Relaxed structures: R-3m B13C2(0001) on P63/mmc La(0001)

4 cells of B13C2(0001) on 9 of La(0001), with [2-1-10] along [11-20]; the film is strained by −0.3% and −0.3% in the plane and +0.3% along its normal. The learned potential PET-MAD placed the film on the substrate, for up to three pairs of terminations. DFT then relaxed up to 6 Å on each side of the interface, with the rest of the substrate held and the rest of the film rigid, and the same atoms of each slab alone.

The interface (156 B, 24 C and 36 La atoms), relaxed in r2SCAN+rVV10:
216
Lattice="11.2508 0 0 -5.6254 9.7435 0 0 0 35.84" pbc="T T F"
La 0.004 2.159 7.098
La 3.754 2.159 7.098
La 7.505 2.159 7.098
La -1.871 5.407 7.098
La 1.879 5.407 7.098
La 5.629 5.407 7.098
La -3.746 8.655 7.098
La 0.004 8.655 7.098
La 3.754 8.655 7.098
La -1.863 3.236 9.867
La 1.887 3.236 9.867
La 5.638 3.236 9.867
La -3.738 6.484 9.867
La 0.012 6.484 9.867
La 3.762 6.484 9.867
La -5.613 9.732 9.867
La -1.863 9.732 9.867
La 1.887 9.732 9.867
La 3.679 2.229 12.697
La 7.695 2.247 12.713
La 0.039 8.444 12.707
La 0.276 2.006 12.876
La 2.128 5.277 12.884
La 4.115 8.454 12.88
La 5.804 5.268 13.422
La -3.569 8.553 13.398
La -1.613 5.234 13.469
La 5.261 1.232 15.357
La 9.344 0.98 15.614
La 1.914 7.666 15.649
La -1.088 7.834 16.449
La 1.928 0.924 16.532
La 7.631 3.444 16.455
La 0.136 4.21 16.548
La 3.867 4.298 16.53
La 5.05 7.863 16.669
B 6.661 0.432 17.451
B 6.035 5.397 17.548
B -1.941 5.403 17.561
B -3.572 8.241 17.55
B 10.507 0.524 18.025
B 4.092 1.919 17.981
B 9.623 2.035 18.04
B 1.131 6.817 18.046
B 2.882 6.807 18.029
B 4.949 0.42 18.08
B 5.819 1.921 18.078
B 0.084 2.006 18.081
B 2.013 5.35 18.084
B 7.672 5.327 18.221
B -2.694 6.858 18.222
B 6.801 6.852 18.222
C 2.024 9.609 18.621
C 4.951 4.766 18.726
C -3.569 9.494 18.728
C -0.863 4.78 18.756
B 3.418 0.572 19.047
B 8.998 0.642 18.992
B 4.924 3.175 19.045
B 2.023 8.054 18.996
B 0.704 0.609 19.069
B -0.797 3.205 19.082
B 0.533 5.511 19.084
B 3.533 5.509 19.071
B 6.36 0.608 19.212
B -2.113 5.502 19.381
B 6.195 5.497 19.371
B -3.58 8.052 19.372
B 3.424 2.306 19.644
B 0.704 2.327 19.722
B 6.324 2.319 19.738
B 9.026 2.323 19.681
B 2.043 4.651 19.725
B 0.583 7.189 19.684
B 3.48 7.197 19.669
B -0.768 9.53 19.739
B 4.843 9.552 19.665
B 7.665 4.687 19.894
B -2.143 7.183 19.896
B 6.221 7.186 19.885
C 2.078 3.083 20.014
C 7.679 3.091 20.045
C -0.755 7.971 20.046
C 4.831 7.988 20.017
B 9.57 0.959 20.732
B 2.036 7.401 20.734
B 0.142 0.949 20.76
B 3.932 0.943 20.759
B 5.741 0.966 20.826
B -0.766 2.535 20.766
B 4.86 2.547 20.758
B 1.126 5.822 20.768
B 2.954 5.827 20.763
B -2.689 5.833 20.956
B 6.757 5.832 20.954
B -3.587 7.397 20.954
B 2.075 3.084 21.477
B 7.684 3.064 21.489
B -0.731 7.98 21.49
B 4.803 8.005 21.475
B 1.123 0.381 22.101
B 2.938 0.393 22.097
B 6.756 0.378 22.11
B 8.564 0.381 22.087
B -0.771 3.679 22.102
B 4.84 3.68 22.097
B -1.661 5.237 22.148
B 5.73 5.242 22.148
B 0.134 5.252 22.104
B 3.937 5.254 22.101
B -3.589 8.582 22.147
B 2.038 8.559 22.088
C 2.034 3.105 22.903
C 7.66 3.105 22.903
C -0.778 7.977 22.903
C 4.847 7.977 22.903
B 2.028 1.526 23.18
B 7.654 1.526 23.18
B -2.22 3.891 23.18
B 0.671 3.9 23.182
B 3.405 3.891 23.18
B 6.296 3.9 23.182
B -0.784 6.397 23.18
B 4.841 6.397 23.18
B -5.033 8.763 23.18
B -2.142 8.772 23.182
B 0.592 8.763 23.18
B 3.483 8.772 23.182
B 0.586 0.687 23.786
B 3.477 0.698 23.788
B 6.212 0.687 23.786
B 9.102 0.698 23.788
B -0.771 3.06 23.787
B 4.854 3.06 23.787
B -2.226 5.559 23.786
B 0.664 5.569 23.788
B 3.399 5.559 23.786
B 6.289 5.569 23.788
B -3.584 7.932 23.787
B 2.041 7.932 23.787
C -0.778 1.481 24.067
C 4.848 1.481 24.067
C -3.591 6.353 24.067
C 2.035 6.353 24.067
B 2.032 0.91 24.87
B 7.658 0.91 24.87
B -1.687 4.202 24.868
B 0.134 4.207 24.871
B 3.938 4.202 24.868
B 5.759 4.207 24.871
B -0.78 5.782 24.87
B 4.845 5.782 24.87
B -4.5 9.074 24.868
B -2.679 9.079 24.871
B 1.126 9.074 24.868
B 2.947 9.079 24.871
B -0.778 1.506 25.482
B 4.848 1.506 25.482
B -3.591 6.378 25.482
B 2.035 6.378 25.482
B 2.034 2.049 26.195
B 7.66 2.049 26.195
B 1.118 3.638 26.193
B 2.95 3.636 26.191
B 6.743 3.638 26.193
B 8.575 3.636 26.191
B -0.778 6.921 26.195
B 4.847 6.921 26.195
B -1.695 8.51 26.193
B 0.137 8.508 26.191
B 3.931 8.51 26.193
B 5.763 8.508 26.191
C -0.778 1.491 26.924
C 4.848 1.491 26.924
C -3.59 6.363 26.924
C 2.035 6.363 26.924
B 2.033 4.813 27.241
B 7.659 4.813 27.241
B -0.78 9.685 27.241
B 4.846 9.685 27.241
B 0.561 2.263 27.253
B 3.507 2.259 27.253
B 6.186 2.263 27.253
B 9.133 2.259 27.253
B -2.252 7.134 27.253
B 0.695 7.131 27.253
B 3.374 7.134 27.253
B 6.32 7.131 27.253
B 2.035 1.396 27.885
B 7.661 1.396 27.885
B -2.104 3.969 27.881
B 0.549 3.97 27.879
B 3.521 3.969 27.881
B 6.174 3.97 27.879
B -0.777 6.267 27.885
B 4.848 6.267 27.885
B -4.917 8.84 27.881
B -2.264 8.842 27.879
B 0.708 8.84 27.881
B 3.361 8.842 27.879
C -0.779 4.737 27.992
C 4.846 4.737 27.992
C -3.592 9.608 27.992
C 2.034 9.608 27.992
B 1.219 2.645 28.794
B 2.851 2.643 28.795
B 6.845 2.645 28.794
B 8.476 2.643 28.795
B 2.035 4.054 28.782
B 7.661 4.054 28.782
B -1.593 7.517 28.794
B 0.038 7.515 28.795
B 4.032 7.517 28.794
B 5.663 7.515 28.795
B -0.777 8.926 28.782
B 4.848 8.926 28.782

The strained slab of R-3m B13C2(0001) alone (156 B and 24 C atoms), relaxed in r2SCAN+rVV10:
180
Lattice="11.2508 0 0 -5.6254 9.7435 0 0 0 25.6" pbc="T T F"
B 4.332 3.71 7.265
B -1.975 4.855 7.286
B -4.107 8.58 7.265
B 0.838 9.725 7.286
B 4.954 0.564 7.619
B 4.052 2.122 7.611
B 7.766 5.434 7.619
B 6.863 6.992 7.611
B 10.419 0.583 7.703
B -0.03 1.969 7.713
B 9.623 1.973 7.698
B 1.98 5.455 7.703
B 1.184 6.845 7.699
B 2.782 6.841 7.714
B 5.691 2.032 7.935
B -2.749 6.903 7.934
C -0.852 4.76 8.235
C 4.817 4.751 8.198
C -3.619 9.623 8.199
C 1.962 9.632 8.235
B 3.36 0.673 8.513
B 6.172 5.543 8.512
B 0.647 0.657 8.62
B 8.934 0.659 8.587
B -0.824 3.203 8.633
B 0.495 5.53 8.588
B 3.458 5.529 8.621
B 1.988 8.075 8.633
B 6.302 0.721 8.867
B 4.857 3.222 8.862
B -2.137 5.593 8.867
B -3.583 8.093 8.862
B 3.345 2.323 9.314
B 0.655 2.351 9.267
B 8.968 2.355 9.262
B 1.977 4.679 9.26
B 7.597 4.746 9.319
B 0.529 7.226 9.263
B 3.467 7.223 9.267
B 6.157 7.194 9.314
B -0.841 9.618 9.319
B 4.79 9.551 9.26
B 6.324 2.408 9.423
B -2.114 7.28 9.423
C 2.007 3.121 9.585
C 7.67 3.198 9.621
C 4.82 7.993 9.585
C -0.769 8.07 9.621
B 0.078 0.974 10.32
B 3.871 0.985 10.326
B 9.503 0.973 10.315
B -0.82 2.55 10.327
B 1.064 5.845 10.316
B 2.891 5.846 10.32
B 6.684 5.856 10.325
B 1.992 7.421 10.327
B 5.692 0.995 10.457
B 4.779 2.558 10.451
B -2.747 5.866 10.457
B -3.66 7.429 10.451
B 1.982 3.144 11.044
B 4.794 8.016 11.044
B 7.711 3.179 11.068
B -0.728 8.05 11.068
B 1.068 0.408 11.661
B 2.865 0.398 11.67
B 6.707 0.399 11.701
B 8.512 0.407 11.659
B -0.825 3.704 11.661
B 4.79 3.719 11.702
B -1.731 5.271 11.701
B 0.073 5.278 11.659
B 3.88 5.28 11.661
B 5.677 5.27 11.67
B -3.648 8.591 11.702
B 1.988 8.576 11.661
C 1.981 3.131 12.47
C 7.606 3.131 12.47
C -0.832 8.003 12.47
C 4.793 8.003 12.47
B 1.975 1.552 12.747
B 7.6 1.552 12.747
B 0.617 3.926 12.749
B 3.351 3.917 12.746
B 6.242 3.926 12.749
B 8.977 3.917 12.746
B -0.838 6.423 12.747
B 4.787 6.423 12.747
B -2.196 8.798 12.749
B 0.539 8.789 12.746
B 3.429 8.798 12.749
B 6.164 8.789 12.746
B 0.532 0.713 13.353
B 3.423 0.724 13.354
B 6.158 0.713 13.353
B 9.048 0.724 13.354
B -0.825 3.086 13.353
B 4.8 3.086 13.353
B -2.28 5.585 13.353
B 0.61 5.595 13.354
B 3.345 5.585 13.353
B 6.236 5.595 13.354
B -3.638 7.958 13.353
B 1.988 7.958 13.353
C -0.832 1.507 13.634
C 4.794 1.507 13.634
C -3.644 6.379 13.634
C 1.981 6.379 13.634
B 1.978 0.936 14.437
B 7.604 0.936 14.437
B -1.741 4.228 14.435
B 0.08 4.233 14.438
B 3.885 4.228 14.435
B 5.705 4.233 14.438
B -0.834 5.808 14.437
B 4.791 5.808 14.437
B -4.553 9.1 14.435
B -2.733 9.105 14.438
B 1.072 9.1 14.435
B 2.893 9.105 14.438
B -0.832 1.532 15.048
B 4.794 1.532 15.048
B -3.644 6.404 15.048
B 1.981 6.404 15.048
B 1.98 2.075 15.761
B 7.606 2.075 15.761
B 1.064 3.664 15.759
B 2.896 3.662 15.758
B 6.689 3.664 15.759
B 8.521 3.662 15.758
B -0.832 6.947 15.761
B 4.793 6.947 15.761
B -1.749 8.536 15.759
B 0.083 8.534 15.758
B 3.877 8.536 15.759
B 5.709 8.534 15.758
C -0.831 1.517 16.49
C 4.794 1.517 16.49
C -3.644 6.389 16.49
C 1.981 6.389 16.49
B 0.507 2.289 16.819
B 3.453 2.285 16.82
B 6.132 2.289 16.819
B 9.079 2.285 16.82
B 1.979 4.839 16.807
B 7.605 4.839 16.807
B -2.306 7.16 16.819
B 0.641 7.157 16.82
B 3.32 7.16 16.819
B 6.266 7.157 16.82
B -0.833 9.711 16.807
B 4.792 9.711 16.807
B -2.158 3.994 17.448
B 0.495 3.996 17.445
B 3.467 3.994 17.448
B 6.12 3.996 17.445
B -4.971 8.866 17.448
B -2.318 8.868 17.445
B 0.655 8.866 17.448
B 3.307 8.868 17.445
B 1.981 1.422 17.452
B 7.607 1.422 17.452
B -0.831 6.293 17.452
B 4.794 6.293 17.452
C -0.833 4.763 17.559
C 4.793 4.763 17.559
C -3.645 9.634 17.559
C 1.98 9.634 17.559
B 1.982 4.08 18.349
B 7.607 4.08 18.349
B -0.831 8.952 18.349
B 4.794 8.952 18.349
B 1.166 2.671 18.361
B 2.797 2.669 18.361
B 6.791 2.671 18.361
B 8.422 2.669 18.361
B -1.647 7.543 18.361
B -0.016 7.541 18.361
B 3.978 7.543 18.361
B 5.61 7.541 18.361

The interface (156 B, 24 C and 36 La atoms), relaxed in r2SCAN+rVV10:
216
Lattice="11.2508 0 0 -5.6254 9.7435 0 0 0 35.84" pbc="T T F"
La 0.004 2.159 6.926
La 3.754 2.159 6.926
La 7.505 2.159 6.926
La -1.871 5.407 6.926
La 1.879 5.407 6.926
La 5.629 5.407 6.926
La -3.746 8.655 6.926
La 0.004 8.655 6.926
La 3.754 8.655 6.926
La -1.863 3.236 9.695
La 1.887 3.236 9.695
La 5.638 3.236 9.695
La -3.738 6.484 9.695
La 0.012 6.484 9.695
La 3.762 6.484 9.695
La -5.613 9.732 9.695
La -1.863 9.732 9.695
La 1.887 9.732 9.695
La 3.832 4.378 12.518
La 7.378 4.423 12.525
La 5.644 7.54 12.523
La 9.262 1.049 12.625
La 0 4.472 12.631
La 1.972 1.058 12.655
La 5.622 1.211 12.828
La -1.965 7.553 12.818
La 1.976 7.537 12.857
La 2.089 3.437 15.207
La 9.188 3.425 15.199
La 5.629 9.574 15.201
La 3.233 0.368 16.349
La 5.653 3.36 16.304
La 3.836 6.522 16.28
La 7.472 6.522 16.298
La 8.08 0.379 16.354
La 0.022 5.912 16.358
B 5.653 0.011 17.713
B 3.506 3.254 17.653
B 7.799 3.25 17.657
B -2.594 4.735 17.659
B 2.653 4.742 17.66
B -0.863 8.21 17.714
B 0.919 8.21 17.715
B -4.744 8.445 17.651
B 4.79 8.441 17.658
B 0.021 0.185 17.79
B -1.738 3.251 17.798
B 1.792 3.258 17.793
C 5.652 5.477 18.078
C 2.847 0.602 18.647
B 4.285 4.69 18.585
B 7.019 4.689 18.585
B 5.65 7.055 18.584
C 8.454 0.6 18.653
C 0.026 5.491 18.657
B 2.791 2.132 18.785
B 8.51 2.13 18.793
B -1.27 4.678 18.795
B 1.325 4.681 18.791
B 0.025 7.055 18.798
B -4.13 9.627 18.783
B -1.422 9.563 18.794
B 1.473 9.563 18.797
B 4.18 9.624 18.788
B 4.28 3.022 19.283
B 7.023 3.022 19.286
B -2.786 5.521 19.287
B 2.84 5.523 19.287
B -4.158 7.893 19.282
B 4.207 7.892 19.286
B 0.025 0.688 19.419
B 5.65 0.659 19.375
B -1.308 3.001 19.428
B 1.361 3.004 19.423
B -1.425 7.891 19.376
B 1.475 7.89 19.377
C 5.651 2.25 19.611
C -2.803 7.095 19.611
C 2.851 7.095 19.614
C 0.027 2.229 19.718
B 3.782 4.399 20.344
B 7.519 4.402 20.346
B 5.65 7.637 20.343
B 2.854 2.832 20.439
B 8.445 2.832 20.442
B -1.91 4.382 20.442
B 1.958 4.386 20.439
B -4.705 9.223 20.437
B 4.752 9.225 20.437
B -0.891 9.258 20.45
B 0.024 7.675 20.452
B 0.936 9.254 20.451
B 0.029 2.226 21.128
B 5.651 2.262 21.078
B -2.814 7.088 21.079
B 2.864 7.088 21.08
B 1.938 0.075 21.726
B 3.742 0.089 21.734
B 7.564 0.086 21.732
B 9.368 0.077 21.729
B 2.845 1.652 21.727
B 8.452 1.651 21.728
B -0.882 4.964 21.728
B 0.939 4.966 21.73
B 4.755 4.96 21.699
B 6.55 4.963 21.701
B 0.023 6.519 21.732
B 5.649 6.516 21.699
C 0.023 2.233 22.515
C 5.648 2.233 22.515
C -2.79 7.104 22.515
C 2.835 7.104 22.515
B 1.388 1.438 22.792
B 4.278 1.449 22.794
B 7.013 1.438 22.792
B 9.903 1.449 22.794
B 0.027 3.813 22.792
B 5.653 3.813 22.792
B -1.425 6.309 22.792
B 1.465 6.321 22.794
B 4.2 6.309 22.792
B 7.09 6.321 22.794
B -2.785 8.684 22.792
B 2.84 8.684 22.792
B 2.829 2.278 23.399
B 8.454 2.278 23.399
B -1.42 4.641 23.398
B 4.205 4.641 23.398
B 1.472 4.652 23.398
B 7.097 4.652 23.398
B 0.016 7.149 23.399
B 5.642 7.149 23.399
B -4.233 9.513 23.398
B -1.341 9.524 23.398
B 1.393 9.513 23.398
B 4.284 9.524 23.398
C 2.836 3.857 23.679
C 8.461 3.857 23.679
C 0.023 8.729 23.679
C 5.648 8.729 23.679
B 1.936 1.136 24.467
B 3.74 1.125 24.469
B 7.561 1.136 24.467
B 9.366 1.125 24.469
B 0.018 4.437 24.465
B 5.643 4.437 24.465
B -0.877 6.008 24.467
B 0.927 5.997 24.469
B 4.749 6.008 24.467
B 6.553 5.997 24.469
B -2.795 9.308 24.465
B 2.83 9.308 24.465
B 2.926 3.804 25.096
B 8.551 3.804 25.096
B 0.113 8.676 25.096
B 5.738 8.676 25.096
B 0.917 1.718 25.721
B 6.542 1.718 25.721
B -1.896 6.59 25.721
B 3.73 6.59 25.721
B -0.879 1.671 25.821
B 4.747 1.671 25.821
B 0.055 3.292 25.819
B 5.681 3.292 25.819
B -3.692 6.543 25.821
B 1.934 6.543 25.821
B -2.757 8.164 25.819
B 2.868 8.164 25.819
C 2.933 3.8 26.538
C 8.558 3.8 26.538
C 0.12 8.672 26.538
C 5.745 8.672 26.538
B 0.047 0.495 26.789
B 5.673 0.495 26.789
B 1.538 3.082 26.789
B 7.163 3.082 26.789
B -2.765 5.367 26.789
B 2.86 5.367 26.789
B -1.275 7.954 26.789
B 4.351 7.954 26.789
B -1.36 3.028 26.936
B 4.266 3.028 26.936
B -4.172 7.899 26.936
B 1.453 7.899 26.936
B 1.566 1.343 27.21
B 7.192 1.343 27.21
B -1.246 6.215 27.21
B 4.379 6.215 27.21
B 4.253 1.291 27.569
B 9.878 1.291 27.569
B 0.139 3.912 27.569
B 5.765 3.912 27.569
B 1.44 6.163 27.569
B 7.066 6.163 27.569
B -2.674 8.783 27.569
B 2.952 8.783 27.569
C 2.85 0.599 27.925
C 8.476 0.599 27.925
C 0.038 5.471 27.925
C 5.663 5.471 27.925
B -0.593 2.59 28.39
B 5.032 2.59 28.39
B -3.406 7.462 28.39
B 2.22 7.462 28.39
B 0.208 1.128 28.452
B 5.834 1.128 28.452
B 1.07 2.623 28.454
B 6.696 2.623 28.454
B -2.604 6 28.452
B 3.021 6 28.452
B -1.742 7.495 28.454
B 3.883 7.495 28.454
B 1.833 1.187 28.914
B 7.458 1.187 28.914
B -0.98 6.058 28.914
B 4.646 6.058 28.914

The strained slab of R-3m B13C2(0001) alone (156 B and 24 C atoms), relaxed in r2SCAN+rVV10:
180
Lattice="11.2508 0 0 -5.6254 9.7435 0 0 0 25.6" pbc="T T F"
B 2.049 3.393 7.235
B 3.659 3.393 7.235
B 7.675 3.393 7.235
B 9.285 3.393 7.235
B 2.854 4.788 7.24
B 8.48 4.788 7.24
B -0.763 8.265 7.235
B 0.846 8.264 7.235
B 4.862 8.265 7.235
B 6.472 8.265 7.235
B 0.042 9.66 7.24
B 5.667 9.66 7.24
C 2.854 0.608 8.016
C 8.48 0.608 8.016
C 0.042 5.48 8.016
C 5.667 5.48 8.016
B 2.854 2.148 8.141
B 8.48 2.148 8.141
B -1.291 4.71 8.146
B 1.375 4.711 8.146
B 4.334 4.71 8.146
B 7 4.711 8.146
B 0.042 7.019 8.141
B 5.667 7.019 8.141
B -4.104 9.582 8.146
B -1.438 9.583 8.146
B 1.521 9.582 8.146
B 4.188 9.583 8.146
B 0.042 0.687 8.787
B 5.667 0.687 8.787
B -1.297 3.004 8.78
B 1.38 3.005 8.779
B 4.329 3.004 8.78
B 7.005 3.005 8.779
B -2.771 5.559 8.787
B 2.855 5.559 8.787
B -4.109 7.876 8.78
B -1.433 7.877 8.779
B 1.516 7.876 8.78
B 4.193 7.877 8.779
C 0.042 2.233 9.102
C 5.667 2.233 9.102
C -2.771 7.105 9.102
C 2.854 7.105 9.102
B 2.854 2.786 9.838
B 8.479 2.786 9.838
B -1.847 4.386 9.841
B 1.931 4.387 9.841
B 3.779 4.386 9.841
B 7.556 4.387 9.841
B 0.041 7.658 9.838
B 5.666 7.658 9.838
B -4.66 9.258 9.841
B -0.882 9.259 9.841
B 0.966 9.258 9.841
B 4.743 9.259 9.841
B 0.044 2.244 10.551
B 5.669 2.244 10.551
B -2.769 7.115 10.551
B 2.856 7.115 10.551
B 1.948 0.079 11.166
B 3.765 0.083 11.168
B 7.574 0.079 11.166
B 9.39 0.083 11.168
B 2.852 1.654 11.166
B 8.478 1.654 11.166
B -0.865 4.951 11.166
B 0.952 4.955 11.168
B 4.761 4.951 11.166
B 6.577 4.955 11.168
B 0.039 6.526 11.166
B 5.665 6.526 11.166
C 0.039 2.231 11.965
C 5.665 2.231 11.965
C -2.773 7.102 11.965
C 2.852 7.102 11.965
B 1.405 1.435 12.242
B 4.295 1.447 12.244
B 7.03 1.435 12.242
B 9.92 1.447 12.244
B 0.044 3.811 12.242
B 5.67 3.811 12.242
B -1.408 6.307 12.242
B 1.482 6.319 12.244
B 4.217 6.307 12.242
B 7.107 6.319 12.244
B -2.768 8.682 12.242
B 2.857 8.682 12.242
B 2.846 2.276 12.849
B 8.471 2.276 12.849
B -1.403 4.639 12.848
B 1.488 4.65 12.848
B 4.222 4.639 12.848
B 7.114 4.65 12.848
B 0.033 7.147 12.849
B 5.658 7.147 12.849
B -4.216 9.511 12.848
B -1.324 9.522 12.848
B 1.409 9.511 12.848
B 4.301 9.522 12.848
C 2.852 3.855 13.129
C 8.478 3.855 13.129
C 0.04 8.727 13.129
C 5.665 8.727 13.129
B 1.953 1.134 13.917
B 3.757 1.123 13.919
B 7.578 1.134 13.917
B 9.382 1.123 13.919
B 0.035 4.435 13.915
B 5.66 4.435 13.915
B -0.86 6.006 13.917
B 0.944 5.995 13.919
B 4.766 6.006 13.917
B 6.57 5.995 13.919
B -2.778 9.306 13.915
B 2.847 9.306 13.915
B 2.942 3.802 14.546
B 8.568 3.802 14.546
B 0.13 8.674 14.546
B 5.755 8.674 14.546
B 0.934 1.716 15.171
B 6.559 1.716 15.171
B -1.879 6.588 15.171
B 3.746 6.588 15.171
B -0.862 1.669 15.271
B 4.763 1.669 15.271
B 0.072 3.29 15.269
B 5.697 3.29 15.269
B -3.675 6.541 15.271
B 1.951 6.541 15.271
B -2.741 8.162 15.269
B 2.885 8.162 15.269
C 2.949 3.798 15.988
C 8.575 3.798 15.988
C 0.137 8.67 15.988
C 5.762 8.67 15.988
B 0.064 0.493 16.239
B 5.69 0.493 16.239
B 1.555 3.08 16.239
B 7.18 3.08 16.239
B -2.748 5.365 16.239
B 2.877 5.365 16.239
B -1.258 7.952 16.239
B 4.367 7.952 16.239
B -1.343 3.026 16.386
B 4.282 3.026 16.386
B -4.156 7.897 16.386
B 1.47 7.897 16.386
B 1.583 1.341 16.66
B 7.208 1.341 16.66
B -1.23 6.213 16.66
B 4.396 6.213 16.66
B 4.27 1.289 17.019
B 9.895 1.289 17.019
B 0.156 3.909 17.019
B 5.781 3.909 17.019
B 1.457 6.161 17.019
B 7.082 6.161 17.019
B -2.657 8.781 17.019
B 2.969 8.781 17.019
C 2.867 0.597 17.375
C 8.493 0.597 17.375
C 0.054 5.469 17.375
C 5.68 5.469 17.375
B -0.576 2.588 17.84
B 5.049 2.588 17.84
B -3.389 7.46 17.84
B 2.236 7.46 17.84
B 0.225 1.126 17.901
B 5.851 1.126 17.901
B 1.087 2.621 17.903
B 6.712 2.621 17.903
B -2.588 5.998 17.901
B 3.038 5.998 17.901
B -1.726 7.493 17.903
B 3.9 7.493 17.903
B 1.85 1.185 18.364
B 7.475 1.185 18.364
B -0.963 6.056 18.364
B 4.662 6.056 18.364

The interface (156 B, 24 C and 36 La atoms), relaxed in r2SCAN+rVV10:
216
Lattice="11.2508 0 0 -5.6254 9.7435 0 0 0 35.84" pbc="T T F"
La 0.004 2.159 7.115
La 3.754 2.159 7.115
La 7.505 2.159 7.115
La -1.871 5.407 7.115
La 1.879 5.407 7.115
La 5.629 5.407 7.115
La -3.746 8.655 7.115
La 0.004 8.655 7.115
La 3.754 8.655 7.115
La -1.863 3.236 9.884
La 1.887 3.236 9.884
La 5.638 3.236 9.884
La -3.738 6.484 9.884
La 0.012 6.484 9.884
La 3.762 6.484 9.884
La -5.613 9.732 9.884
La -1.863 9.732 9.884
La 1.887 9.732 9.884
La 1.891 7.547 12.727
La -2.007 7.596 12.686
La 9.407 1.141 12.827
La 5.505 1.309 12.798
La -0.056 4.211 12.828
La 7.515 4.315 12.908
La 3.624 4.355 12.907
La 5.561 7.662 12.873
La 1.631 1.175 12.98
La 7.468 0.066 15.235
La -0.037 6.322 15.214
La 3.574 0.047 15.338
La -3.234 6.684 16.307
La 3.123 6.825 16.388
La 5.599 2.799 16.53
La 5.481 9.468 16.732
La 9.311 3.2 16.854
La 2.116 3.397 16.966
B 7.478 1.069 17.629
B -1.002 5.825 17.613
B 1.998 0.89 17.657
B 0.811 6.144 17.713
B -3.152 9.029 17.667
B 2.485 9.094 17.707
B 3.6 0.986 17.782
B 8.98 0.785 18.041
B 0.01 4.667 17.993
B 4.719 5.404 18.004
B 6.415 5.515 17.991
B 1.025 7.926 18.316
B -4.421 8.189 18.498
B 4.152 3.865 18.578
B 7.476 4.441 18.598
B 0.914 1.557 18.85
B 10.332 1.5 18.888
B 0.041 3.154 18.89
B -1.923 6.394 18.946
B 4.709 1.407 19.017
B 6.514 1.5 18.981
B 1.931 6.378 19.034
B 3.709 6.417 18.994
B -2.752 7.951 18.982
B 2.855 7.973 19.005
B 7.535 6.411 19.052
B 5.57 2.912 19.175
B 5.665 4.587 19.165
C 0.107 8.465 19.541
C 2.942 3.69 19.625
C 8.366 3.683 19.598
C 5.715 8.54 19.57
B 0.049 0.369 19.93
B -1.466 2.915 19.911
B 1.536 2.891 19.908
B 5.693 0.264 19.96
B -1.267 7.737 19.956
B 4.355 7.76 19.986
B 7.111 2.783 20.11
B -2.781 5.247 20.084
B 2.832 5.228 20.083
B 1.409 7.74 20.127
B 4.146 2.763 20.201
B -4.25 7.751 20.185
B 7.106 1.131 20.647
B 1.483 1.207 20.566
B 9.836 1.206 20.586
B 0.042 3.718 20.588
B -1.316 6.077 20.61
B 4.212 1.094 20.678
B 1.418 6.06 20.695
B 4.258 6.108 20.663
B 7.058 6.092 20.75
B -2.735 8.552 20.684
B 2.903 8.569 20.667
B 5.652 3.562 20.807
C 2.816 0.377 20.921
C 8.495 0.402 20.919
C 0.032 5.279 20.92
C 5.649 5.252 20.866
B 0.046 0.985 21.643
B -0.883 2.57 21.642
B 0.964 2.562 21.641
B 5.676 0.896 21.696
B -2.757 5.851 21.745
B 2.857 5.856 21.741
B -1.815 7.423 21.696
B 3.794 7.438 21.716
B 4.752 2.45 21.801
B 6.596 2.474 21.77
B -3.637 7.424 21.777
B 1.978 7.421 21.753
B 2.861 0.387 22.366
B 8.486 0.387 22.366
B 0.048 5.259 22.366
B 5.674 5.259 22.366
B 1.951 3.122 23.016
B 3.763 3.101 23.014
B 7.576 3.122 23.016
B 9.389 3.101 23.014
B 2.871 4.684 23.011
B 8.496 4.684 23.011
B -0.862 7.994 23.016
B 0.951 7.973 23.014
B 4.764 7.994 23.016
B 6.576 7.973 23.014
B 0.058 9.556 23.011
B 5.684 9.556 23.011
C 2.861 0.388 23.804
C 8.487 0.388 23.804
C 0.048 5.26 23.804
C 5.674 5.26 23.804
B 2.866 1.968 24.081
B 8.491 1.968 24.081
B -1.322 4.476 24.083
B 1.413 4.465 24.081
B 4.304 4.476 24.083
B 7.039 4.465 24.081
B 0.053 6.84 24.081
B 5.679 6.84 24.081
B -4.134 9.348 24.083
B -1.399 9.336 24.081
B 1.491 9.348 24.083
B 4.226 9.336 24.081
B 0.042 0.433 24.689
B 5.668 0.433 24.689
B -1.315 2.807 24.688
B 1.419 2.797 24.687
B 4.31 2.807 24.688
B 7.044 2.797 24.687
B -2.771 5.305 24.689
B 2.855 5.305 24.689
B -4.128 7.679 24.688
B -1.394 7.668 24.687
B 1.497 7.679 24.688
B 4.231 7.668 24.687
C 0.047 2.012 25.068
C 5.673 2.012 25.068
C -2.765 6.884 25.068
C 2.86 6.884 25.068
B 2.862 2.616 25.73
B 8.488 2.616 25.73
B 1.978 4.144 25.729
B 7.603 4.144 25.729
B -1.881 4.152 25.733
B 3.744 4.152 25.733
B 0.05 7.488 25.73
B 5.675 7.488 25.73
B -4.694 9.023 25.733
B -0.835 9.016 25.729
B 0.932 9.023 25.733
B 4.791 9.016 25.729
B 0.034 2.012 26.533
B 5.659 2.012 26.533
B -2.779 6.884 26.533
B 2.846 6.884 26.533
B 2.869 1.403 26.963
B 8.494 1.403 26.963
B -0.824 4.75 26.965
B 0.934 4.751 26.965
B 4.801 4.75 26.965
B 6.559 4.751 26.965
B 0.056 6.275 26.963
B 5.681 6.275 26.963
B -3.637 9.622 26.965
B -1.879 9.623 26.965
B 1.989 9.622 26.965
B 3.746 9.623 26.965
B 1.438 1.214 28.02
B 4.302 1.217 28.015
B 7.063 1.214 28.02
B 9.927 1.217 28.015
C 0.06 2.012 28.006
C 5.685 2.012 28.006
B 0.056 3.61 28.022
B 5.682 3.61 28.022
B -1.375 6.086 28.02
B 1.489 6.088 28.015
B 4.251 6.086 28.02
B 7.114 6.088 28.015
C -2.753 6.884 28.006
C 2.873 6.884 28.006
B -2.756 8.482 28.022
B 2.869 8.482 28.022
B 2.87 2.159 28.479
B 8.495 2.159 28.479
B -1.471 4.376 28.491
B 1.585 4.379 28.484
B 4.155 4.376 28.491
B 7.21 4.379 28.484
B 0.057 7.031 28.479
B 5.682 7.031 28.479
B -4.283 9.248 28.491
B 1.342 9.248 28.491
B -1.228 9.251 28.484
B 4.398 9.251 28.484
C 2.868 3.638 28.807
C 8.494 3.638 28.807
C 0.056 8.51 28.807
C 5.681 8.51 28.807
